Relaxed point defects in KIr2O4 (Pmmn)

Each is one defect in a periodic cell, named by the atoms that it adds and removes. Nearby atoms may have rearranged, and its site needn't be the most stable one. Unless it was free, the lattice is the bulk crystal's, which may come from another functional.

One O vacancy (Ir16K8O31, net moment 1.1 μB), relaxed in r2SCAN:
55
Lattice="0 -12.2182 0.005 -6.2939 -12.2204 5.453 0 24.4408 -10.9059" pbc="T T T"
K -1.586 9.167 -8.417
Ir -1.573 18.273 -8.184
Ir -1.59 12.255 -8.133
O -0.022 7.049 -7.287
O -3.122 7.054 -7.284
O -0.026 11.249 -7.312
O -3.161 11.284 -7.219
O -4.72 5.223 -6.393
O -1.573 5.156 -6.362
O -4.72 13.163 -6.368
O -1.625 13.122 -6.302
K -4.72 9.155 -6.245
Ir -3.147 6.097 -5.464
Ir 0.001 6.1 -5.464
Ir -0.013 12.176 -5.465
Ir -6.138 -0.052 -5.333
Ir -3.303 -0.052 -5.333
K -1.586 3.038 -4.671
O -4.72 7.042 -4.564
O -1.622 -0.85 -4.495
O -1.575 6.976 -4.539
O -6.279 0.961 -3.583
O -3.162 0.961 -3.583
O -6.271 5.141 -3.643
O -3.17 5.141 -3.643
K -1.561 -3.054 -2.964
Ir -4.72 -0.13 -2.902
Ir -4.72 6.136 -2.751
Ir -1.557 0.034 -2.68
Ir -1.574 6.053 -2.731
K -4.72 3.005 -2.45
O -3.121 -0.972 -1.859
O -3.125 -5.171 -1.834
O -0.025 -5.166 -1.831
O -4.72 0.804 -0.953
O -1.574 -7.064 -0.91
O -4.72 -7.002 -0.936
K -4.72 -3.055 -0.834
O -1.522 0.902 -0.849
Ir -3.148 -6.12 -0.011
Ir 0 -6.123 -0.011
Ir -3.134 -0.045 -0.012
K -1.561 -9.183 0.782
O -4.72 -13.192 0.918
O -4.72 -5.174 0.885
O -1.572 -5.244 0.914
O -1.525 -13.07 0.958
O -6.271 -11.302 1.807
O -3.17 -11.302 1.807
O -6.27 -7.074 1.81
O -3.171 -7.074 1.81
Ir -4.72 -12.257 2.73
Ir -4.72 -6.073 2.702
K -4.72 -9.169 2.901
O -6.28 -13.157 3.687
